Relaxed surfaces of Dy2Rh3Si5 (C2/c)

Miller indices refer to the conventional cell with roughly a = 11.1 Å, b = 11.8 Å, c = 5.7 Å, beta = 118.1°. A slab's termination, or an adsorbate's site, needn't be the most stable one. Unless it was free, the lattice is the bulk crystal's, which may come from another functional.

A (001) slab (8 Dy, 12 Rh and 20 Si atoms), relaxed in r2SCAN:
40
Lattice="8.0683 0 0 -0.4929 8.0532 0 0 0 24.0453" pbc="T T F"
Si 6.545 5.034 7.842
Rh 2.545 0.389 7.89
Si 2.57 6.174 8.185
Si 6.164 2.726 8.323
Si 0.36 0.53 8.433
Dy 1.097 3.412 8.371
Dy 5.141 7.723 8.424
Si 3.803 2.235 8.498
Rh 4.327 4.603 8.456
Rh 0.21 6.283 8.761
Rh 7.413 1.695 10.235
Si 3.816 5.882 10.399
Dy 2.508 0.35 10.665
Si 5.115 1.872 10.668
Si 1.403 5.393 10.695
Si 7.259 7.43 10.691
Rh 3.319 3.514 10.756
Dy 6.459 4.601 10.85
Si 1.067 2.918 11.276
Rh 4.957 7.693 11.427
Rh 0.294 6.467 12.618
Si 4.677 3.189 12.77
Dy 7.354 1.506 13.195
Rh 2.425 2.593 13.289
Si 4.342 0.714 13.35
Si 0.63 4.235 13.377
Dy 3.236 5.757 13.38
Si 6.061 6.73 13.354
Si 1.928 0.225 13.646
Rh 6.4 4.412 13.81
Rh 5.042 7.877 15.285
Si 1.941 3.872 15.548
Rh 1.418 1.504 15.59
Si 5.384 5.577 15.612
Dy 0.11 6.437 15.621
Dy 4.647 2.695 15.674
Si 7.649 3.381 15.722
Si 2.681 7.986 15.86
Si 7.268 1.073 16.203
Rh 3.199 5.718 16.156

A (001) slab with H added as an adsorbate (8 Dy, 1 H, 12 Rh and 20 Si atoms), relaxed in r2SCAN with the first 20 atoms held:
41
Lattice="8.0683 0 0 -0.4929 8.0532 0 0 0 24.0453" pbc="T T F"
Rh 2.545 0.389 6.64
Si 6.545 5.034 6.592
Si 2.57 6.174 6.935
Si 6.164 2.726 7.073
Dy 1.097 3.412 7.121
Si 0.36 0.53 7.183
Si 3.803 2.235 7.248
Rh 4.327 4.603 7.206
Dy 5.141 7.723 7.174
Rh 0.21 6.283 7.511
Rh 7.413 1.695 8.985
Si 3.816 5.882 9.149
Dy 2.508 0.35 9.415
Si 5.115 1.872 9.418
Si 1.403 5.393 9.445
Si 7.259 7.43 9.441
Rh 3.319 3.514 9.506
Dy 6.459 4.601 9.6
Si 1.067 2.918 10.026
Rh 4.957 7.693 10.177
Rh 0.293 6.474 11.365
Si 4.681 3.213 11.517
Dy 7.346 1.491 11.92
Rh 2.426 2.608 12.042
Si 4.327 0.736 12.066
Si 0.609 4.234 12.09
Si 6.066 6.711 12.134
Dy 3.245 5.76 12.156
Si 1.925 0.232 12.386
Rh 6.393 4.412 12.62
Rh 5.009 7.875 13.985
Rh 1.397 1.491 14.325
Si 1.93 3.865 14.302
Dy 4.617 2.673 14.399
Si 7.645 3.321 14.418
Dy 0.128 6.426 14.38
Si 5.464 5.595 14.54
Si 2.676 7.976 14.59
Si 7.231 1.045 14.933
Rh 3.216 5.711 14.875
H 6.589 5.65 15.648

A (001) slab with H added as an adsorbate (8 Dy, 1 H, 12 Rh and 20 Si atoms), relaxed in r2SCAN with the first 20 atoms held:
41
Lattice="8.0683 0 0 -0.4929 8.0532 0 0 0 24.0453" pbc="T T F"
Rh 2.545 0.389 6.64
Si 6.545 5.034 6.592
Si 2.57 6.174 6.935
Si 6.164 2.726 7.073
Dy 1.097 3.412 7.121
Si 0.36 0.53 7.183
Si 3.803 2.235 7.248
Rh 4.327 4.603 7.206
Dy 5.141 7.723 7.174
Rh 0.21 6.283 7.511
Rh 7.413 1.695 8.985
Si 3.816 5.882 9.149
Dy 2.508 0.35 9.415
Si 5.115 1.872 9.418
Si 1.403 5.393 9.445
Si 7.259 7.43 9.441
Rh 3.319 3.514 9.506
Dy 6.459 4.601 9.6
Si 1.067 2.918 10.026
Rh 4.957 7.693 10.177
Rh 0.303 6.465 11.373
Si 4.679 3.191 11.522
Dy 7.353 1.496 11.933
Rh 2.427 2.577 12.021
Si 4.329 0.724 12.089
Si 0.635 4.237 12.13
Dy 3.246 5.756 12.103
Si 6.069 6.719 12.109
Si 1.926 0.208 12.403
Rh 6.403 4.413 12.57
Rh 5.016 7.87 14.023
Rh 1.417 1.478 14.335
Si 1.971 3.841 14.253
Dy 4.706 2.727 14.442
Si 7.686 3.34 14.444
Si 5.346 5.58 14.398
Dy 0.106 6.401 14.431
Si 3.203 0.003 14.635
Si 7.25 1.063 14.938
Rh 3.088 5.792 14.964
H 1.759 5.825 15.967

A (001) slab with H added as an adsorbate (8 Dy, 1 H, 12 Rh and 20 Si atoms), relaxed in r2SCAN with the first 20 atoms held:
41
Lattice="8.0683 0 0 -0.4929 8.0532 0 0 0 24.0453" pbc="T T F"
Rh 2.545 0.389 6.64
Si 6.545 5.034 6.592
Si 2.57 6.174 6.935
Si 6.164 2.726 7.073
Dy 1.097 3.412 7.121
Si 0.36 0.53 7.183
Si 3.803 2.235 7.248
Rh 4.327 4.603 7.206
Dy 5.141 7.723 7.174
Rh 0.21 6.283 7.511
Rh 7.413 1.695 8.985
Si 3.816 5.882 9.149
Dy 2.508 0.35 9.415
Si 5.115 1.872 9.418
Si 1.403 5.393 9.445
Si 7.259 7.43 9.441
Rh 3.319 3.514 9.506
Dy 6.459 4.601 9.6
Si 1.067 2.918 10.026
Rh 4.957 7.693 10.177
Rh 0.305 6.475 11.372
Si 4.684 3.188 11.516
Dy 7.343 1.498 11.986
Rh 2.427 2.6 12.021
Si 4.346 0.738 12.082
Si 0.625 4.224 12.136
Dy 3.237 5.753 12.114
Si 6.07 6.718 12.09
Si 1.935 0.244 12.389
Rh 6.398 4.406 12.574
Rh 5.03 7.888 14.005
Rh 1.412 1.508 14.327
Si 1.93 3.884 14.28
Dy 0.132 6.436 14.34
Dy 4.627 2.715 14.41
Si 5.387 5.608 14.361
Si 7.658 3.395 14.482
Si 2.696 7.996 14.607
Rh 3.199 5.719 14.894
Si 7.245 1.087 15.1
H 7.064 1.201 16.59

A (001) slab with CO added as an adsorbate (1 C, 8 Dy, 1 O, 12 Rh and 20 Si atoms), relaxed in r2SCAN with the first 20 atoms held:
42
Lattice="8.0683 0 0 -0.4929 8.0532 0 0 0 24.0453" pbc="T T F"
Rh 2.545 0.389 6.64
Si 6.545 5.034 6.592
Si 2.57 6.174 6.935
Si 6.164 2.726 7.073
Dy 1.097 3.412 7.121
Si 0.36 0.53 7.183
Si 3.803 2.235 7.248
Rh 4.327 4.603 7.206
Dy 5.141 7.723 7.174
Rh 0.21 6.283 7.511
Rh 7.413 1.695 8.985
Si 3.816 5.882 9.149
Dy 2.508 0.35 9.415
Si 5.115 1.872 9.418
Si 1.403 5.393 9.445
Si 7.259 7.43 9.441
Rh 3.319 3.514 9.506
Dy 6.459 4.601 9.6
Si 1.067 2.918 10.026
Rh 4.957 7.693 10.177
Rh 0.288 6.475 11.375
Si 4.678 3.186 11.532
Dy 7.349 1.506 11.937
Rh 2.425 2.583 12.029
Si 4.349 0.725 12.099
Si 0.612 4.234 12.095
Dy 3.228 5.773 12.071
Si 6.053 6.737 12.11
Si 1.927 0.22 12.413
Rh 6.382 4.415 12.602
Rh 5.036 7.874 14.031
Si 1.969 3.887 14.211
Rh 1.423 1.505 14.349
Si 5.288 5.583 14.344
Dy 0.109 6.419 14.387
Dy 4.662 2.701 14.452
Si 7.685 3.351 14.46
Si 2.683 7.976 14.61
Si 7.268 1.053 14.951
Rh 3.139 5.707 15.133
C 2.722 5.578 16.988
O 2.456 5.441 18.096

A (001) slab with CO added as an adsorbate (1 C, 8 Dy, 1 O, 12 Rh and 20 Si atoms), relaxed in r2SCAN with the first 20 atoms held:
42
Lattice="8.0683 0 0 -0.4929 8.0532 0 0 0 24.0453" pbc="T T F"
Rh 2.545 0.389 6.64
Si 6.545 5.034 6.592
Si 2.57 6.174 6.935
Si 6.164 2.726 7.073
Dy 1.097 3.412 7.121
Si 0.36 0.53 7.183
Si 3.803 2.235 7.248
Rh 4.327 4.603 7.206
Dy 5.141 7.723 7.174
Rh 0.21 6.283 7.511
Rh 7.413 1.695 8.985
Si 3.816 5.882 9.149
Dy 2.508 0.35 9.415
Si 5.115 1.872 9.418
Si 1.403 5.393 9.445
Si 7.259 7.43 9.441
Rh 3.319 3.514 9.506
Dy 6.459 4.601 9.6
Si 1.067 2.918 10.026
Rh 4.957 7.693 10.177
Rh 0.298 6.488 11.373
Si 4.676 3.176 11.556
Dy 7.34 1.517 11.942
Rh 2.423 2.583 12.034
Si 4.349 0.731 12.108
Si 0.609 4.246 12.067
Dy 3.233 5.783 12.076
Si 6.064 6.751 12.087
Si 1.936 0.223 12.429
Rh 6.391 4.415 12.579
Rh 5.021 7.896 14.037
Si 1.94 3.893 14.149
Si 5.346 5.632 14.254
Rh 1.417 1.513 14.355
Dy 0.117 6.423 14.393
Si 7.666 3.367 14.463
Dy 4.621 2.703 14.595
Si 2.66 7.947 14.683
Si 7.266 1.058 14.939
Rh 3.228 5.618 15.089
C 3.669 4.483 16.548
O 4.124 3.431 16.877

A (001) slab (12 Dy, 18 Rh and 30 Si atoms), relaxed in r2SCAN:
60
Lattice="8.0683 0 0 -0.4929 8.0532 0 0 0 29.0278" pbc="T T F"
Rh 2.544 0.389 7.891
Si 6.549 5.025 7.854
Si 2.574 6.175 8.184
Si 6.167 2.723 8.329
Si 0.358 0.525 8.435
Dy 1.105 3.413 8.365
Dy 5.146 7.717 8.41
Si 3.808 2.225 8.51
Rh 4.325 4.591 8.461
Rh 0.213 6.275 8.775
Rh 7.402 1.691 10.237
Si 3.817 5.874 10.388
Dy 2.508 0.352 10.663
Si 5.113 1.888 10.699
Si 1.413 5.388 10.705
Si 7.265 7.431 10.694
Rh 3.308 3.508 10.77
Dy 6.466 4.593 10.864
Si 1.045 2.911 11.27
Rh 4.966 7.687 11.392
Rh 0.334 6.514 12.615
Si 4.678 3.198 12.816
Dy 7.328 1.516 13.229
Si 4.341 0.769 13.278
Rh 2.39 2.589 13.285
Si 0.607 4.277 13.299
Dy 3.274 5.781 13.338
Si 6.115 6.691 13.263
Si 1.917 0.253 13.687
Rh 6.395 4.425 13.877
Rh 5.094 7.789 15.151
Si 1.997 3.907 15.341
Rh 1.524 1.571 15.743
Si 7.641 3.392 15.75
Dy 0.146 6.432 15.69
Si 2.814 7.937 15.729
Dy 4.654 2.644 15.799
Si 5.374 5.523 15.765
Si 7.304 0.963 16.212
Rh 3.087 5.699 16.413
Rh 6.523 4.527 17.636
Si 2.868 1.25 17.758
Dy 5.023 7.621 18.164
Rh 0.606 0.652 18.258
Si 6.869 2.273 18.329
Si 4.224 4.783 18.333
Si 2.008 6.826 18.322
Dy 1.406 3.809 18.365
Si 7.672 6.34 18.64
Rh 4.58 2.47 18.791
Rh 3.207 5.939 20.252
Si 0.105 1.936 20.518
Si 3.556 3.636 20.593
Dy 6.343 4.497 20.617
Rh 7.164 7.623 20.567
Dy 2.809 0.748 20.663
Si 5.815 1.437 20.699
Si 0.846 6.039 20.844
Rh 1.37 3.772 21.137
Si 4.941 7.189 21.174

A (20-1) slab (12 Dy, 18 Rh and 30 Si atoms), relaxed in r2SCAN:
60
Lattice="8.2171 0 0 -0.1891 8.2149 0 0 0 29.0052" pbc="T T F"
Si 1.205 3.075 7.96
Rh 5.424 7.817 8.028
Si 5.232 1.92 8.379
Dy 6.828 4.74 8.427
Si 1.745 5.338 8.493
Si 7.638 7.711 8.51
Rh 3.443 3.536 8.6
Dy 2.551 0.397 8.683
Si 4.123 5.963 8.709
Rh 7.645 1.811 8.841
Rh 0.418 6.416 10.173
Si 3.989 2.302 10.522
Si 6.428 2.754 10.72
Dy 5.543 7.896 10.737
Si 0.444 0.615 10.781
Rh 4.611 4.672 10.841
Si 2.746 6.426 10.886
Dy 1.328 3.576 11.003
Si 6.926 5.24 11.328
Rh 2.821 0.576 11.668
Rh 7.411 1.583 12.577
Si 3.274 5.055 12.868
Dy 0.574 6.797 13.158
Si 1.467 1.693 13.302
Si 7.499 3.872 13.327
Rh 5.596 5.735 13.286
Si 3.787 7.455 13.281
Dy 4.634 2.472 13.373
Si 6.172 8.065 13.735
Rh 1.592 3.967 14.13
Rh 2.593 0.316 14.876
Si 6.041 4.433 15.27
Dy 7.769 1.81 15.632
Si 4.903 0.411 15.678
Si 2.718 2.59 15.703
Si 0.209 5.043 15.725
Rh 6.617 6.762 15.719
Dy 3.422 5.7 15.847
Si 0.722 7.443 16.137
Rh 4.991 2.7 16.428
Rh 1.364 3.707 17.338
Si 5.287 7.257 17.677
Dy 2.857 0.707 18.002
Si 1.25 6.071 18.119
Si 3.741 3.667 18.224
Rh 7.602 7.826 18.164
Si 5.974 1.528 18.285
Dy 6.67 4.601 18.268
Si 0.196 1.981 18.484
Rh 3.578 6.082 18.832
Rh 4.757 2.472 20.164
Dy 1.634 3.885 20.322
Si -0.127 6.534 20.296
Rh 0.742 0.746 20.405
Si 4.574 4.787 20.495
Si 2.251 7.159 20.512
Si 7.17 2.362 20.626
Dy 5.385 7.758 20.578
Si 2.98 1.207 21.045
Rh 6.789 4.681 20.977

A (010) slab (8 Dy, 12 Rh and 20 Si atoms), relaxed in r2SCAN:
40
Lattice="5.6538 0 0 -0.4285 9.7435 0 0 0 28.0129" pbc="T T F"
Si 1.413 0 8.176
Si 4.24 0 8.208
Rh 2.782 1.394 9.415
Rh 5.27 8.35 9.415
Dy -0.061 2.414 9.608
Dy 2.46 7.329 9.608
Si 2.675 3.589 9.928
Si 5.377 6.155 9.928
Si 4.24 0 10.775
Si 1.413 0 10.865
Rh 1.199 4.872 11.194
Rh 4.026 4.872 11.27
Si 5.507 3.283 12.402
Si 2.546 6.461 12.402
Rh 5.533 0.936 12.573
Dy 2.698 2.22 12.619
Dy -0.299 7.523 12.619
Rh 2.519 8.808 12.573
Si 4.026 4.872 13.7
Si 1.199 4.872 13.758
Si 1.413 0 14.254
Si 4.24 0 14.313
Dy -0.085 2.652 15.394
Rh 2.733 3.936 15.44
Rh 5.319 5.808 15.44
Dy 2.483 7.092 15.394
Si 2.76 1.589 15.611
Si 5.292 8.155 15.611
Rh 4.24 0 16.743
Rh 1.413 0 16.819
Si 1.199 4.872 17.148
Si 4.026 4.872 17.238
Si 5.591 1.283 18.085
Si 2.461 8.46 18.085
Dy 2.674 2.458 18.405
Dy -0.275 7.286 18.405
Rh 5.485 3.478 18.598
Rh 2.568 6.266 18.598
Si 1.199 4.872 19.837
Si 4.026 4.872 19.805

A (12-1) slab (24 Dy, 36 Rh and 60 Si atoms), relaxed in r2SCAN:
120
Lattice="9.753 0 0 0.4968 16.3023 0 0 0 26.1579" pbc="T T F"
Si 3.4 9.482 7.717
Si 10.236 16.012 7.694
Si 4.92 3.473 7.833
Rh 3.7 5.471 7.807
Si 4.982 7.509 7.75
Si 1.644 1.416 7.863
Si 0.41 11.692 7.884
Dy 7.24 5.44 8.048
Si 1.346 5.126 8.073
Si 9.8 7.192 8.146
Si 3.741 13.326 8.068
Dy 7.753 13.502 8.058
Rh 1.398 13.82 8.051
Si 5.276 15.325 8.093
Dy 7.025 1.223 8.191
Rh 9.779 3.146 8.199
Dy 7.654 9.247 8.163
Rh 5.021 11.296 8.199
Rh 3.983 1.336 8.298
Rh 1.043 9.472 8.274
Si 4.951 9.444 9.59
Si 9.741 1.322 9.813
Si 4.868 5.304 9.827
Rh 9.118 15.426 9.771
Si 8.143 3.334 9.873
Dy 2.681 7.3 9.868
Si 6.69 11.463 9.869
Dy 2.731 15.498 9.939
Dy 2.567 3.146 10.049
Rh 9.02 11.104 9.999
Rh 5.25 13.384 10.034
Rh 9.735 5.182 10.1
Rh 6.011 7.414 10.073
Dy 2.579 11.261 10.092
Si 10.123 13.283 10.052
Rh 5.804 3.117 10.188
Si 8.314 7.083 10.243
Si 6.792 15.229 10.156
Si 9.954 8.959 10.334
Si 4.823 0.898 10.377
Si 9.789 3.424 11.788
Rh 4.154 9.218 11.826
Si 1.671 5.31 11.894
Si 5.218 11.449 11.87
Si 3.712 13.458 11.879
Si 10.197 15.406 11.91
Dy 7.51 1.121 11.983
Rh 3.987 4.896 12.041
Dy 7.412 9.313 12.023
Rh 0.98 1.277 12.071
Rh 9.921 7.175 12.075
Dy 7.888 13.185 12.076
Rh 5.33 15.309 12.082
Dy 7.221 5.065 12.175
Si 5.04 7.05 12.162
Si 1.836 9.017 12.204
Si 10.072 11.042 12.241
Rh 1.397 13.255 12.241
Si 3.278 0.89 12.266
Si 4.931 2.78 12.368
Si 5.318 13.522 13.79
Rh 8.852 3.048 13.917
Si 0.178 5.261 13.916
Si 6.972 15.413 13.892
Si 8.414 7.286 13.954
Si 5.21 9.252 13.996
Dy 3.029 11.238 13.982
Rh 4.92 0.994 14.075
Dy 2.362 3.118 14.082
Dy 2.838 6.989 14.135
Rh 0.328 9.127 14.083
Rh 6.263 11.406 14.117
Rh 9.27 15.025 14.087
Si 0.053 0.896 14.248
Dy 2.74 15.181 14.175
Si 6.538 2.844 14.279
Si 5.031 4.853 14.288
Rh 6.095 7.084 14.331
Si 8.579 10.992 14.263
Si 0.461 12.878 14.37
Si 0.295 7.343 15.824
Si 5.427 15.404 15.781
Si 1.936 9.219 15.915
Si 3.457 1.074 16.002
Rh 4.446 13.185 15.97
Rh 4.999 2.918 16.124
Si 0.126 3.019 16.106
Dy 7.671 5.041 16.066
Rh 4.239 8.888 16.085
Rh 0.514 11.121 16.057
Dy 7.682 13.156 16.109
Dy 7.519 0.804 16.219
Rh 1.23 5.199 16.159
Si 3.56 4.84 16.289
Dy 7.569 9.002 16.29
Si 5.382 10.999 16.331
Si 2.107 12.968 16.284
Si 0.509 14.981 16.345
Rh 1.132 0.876 16.387
Si 5.299 6.858 16.568
Rh 9.207 6.831 17.884
Rh 6.267 14.966 17.86
Rh 5.229 5.006 17.959
Dy 2.595 7.055 17.995
Si 0.45 9.11 18.012
Rh 0.47 13.156 17.959
Dy 3.224 15.079 17.967
Si 4.974 0.977 18.065
Rh 8.852 2.482 18.107
Dy 2.497 2.8 18.1
Si 6.508 2.977 18.09
Dy 3.01 10.862 18.11
Si 8.903 11.176 18.085
Si 9.84 4.61 18.274
Si 5.33 12.83 18.325
Si 8.605 14.886 18.295
Si 6.849 6.82 18.441
Si 5.268 8.794 18.407
Rh 6.549 10.831 18.351
Si 0.014 0.29 18.464

A (111) slab (12 Dy, 18 Rh and 30 Si atoms), relaxed in r2SCAN:
60
Lattice="8.0683 0 0 -1.3379 11.1721 0 0 0 25.9287" pbc="T T F"
Si 7.571 2.263 7.835
Si 5.152 2.803 7.868
Dy 2.498 1.678 8.126
Si 6.677 11.141 8.366
Si 1.091 6.362 8.586
Rh 5.786 0.617 8.697
Rh 0.781 4.067 8.906
Dy 3.901 5.372 8.916
Si 2.665 10.256 9.051
Rh 6.856 6.286 9.224
Si 6.552 4.006 9.451
Rh 2.238 8.026 9.707
Rh 0.338 10.421 9.723
Dy 5.215 8.952 9.985
Si -0.06 8.15 10.229
Rh 4.701 2.577 10.357
Si 2.42 3.384 10.422
Dy 7.85 1.695 10.888
Si 5.213 0.297 10.968
Si 2.797 0.956 11.065
Si 5.72 6.222 11.277
Si 3.318 6.877 11.404
Dy 0.635 5.508 11.577
Si -0.73 10.238 11.887
Si 6.061 3.83 11.959
Rh 3.767 4.588 12.08
Dy 2.06 9.418 12.354
Rh 7.013 7.954 12.477
Rh 5.055 10.384 12.681
Si 2.002 3.081 12.884
Si 4.729 8.091 13.045
Rh 1.676 0.788 13.248
Rh -0.283 3.218 13.451
Dy 4.671 1.754 13.575
Rh 2.964 6.584 13.849
Si 7.46 0.934 14.041
Si 0.669 7.342 13.969
Dy 6.096 5.664 14.352
Si 3.413 4.295 14.525
Si 1.011 4.95 14.652
Si 3.933 10.216 14.864
Dy -1.12 9.477 15.041
Si 1.517 10.875 14.96
Si 4.311 7.788 15.507
Rh 2.03 8.595 15.572
Si 6.79 3.022 15.699
Dy 1.515 2.22 15.944
Rh 6.393 0.751 16.206
Rh 4.493 3.146 16.221
Si 0.179 7.166 16.478
Rh -0.125 4.886 16.704
Si 4.065 0.916 16.878
Dy 2.829 5.8 17.012
Rh 5.95 7.105 17.022
Rh 0.944 10.555 17.232
Si 5.639 4.81 17.343
Si 0.054 0.031 17.563
Dy 4.232 9.494 17.802
Si 1.578 8.37 18.061
Si -0.84 8.909 18.094
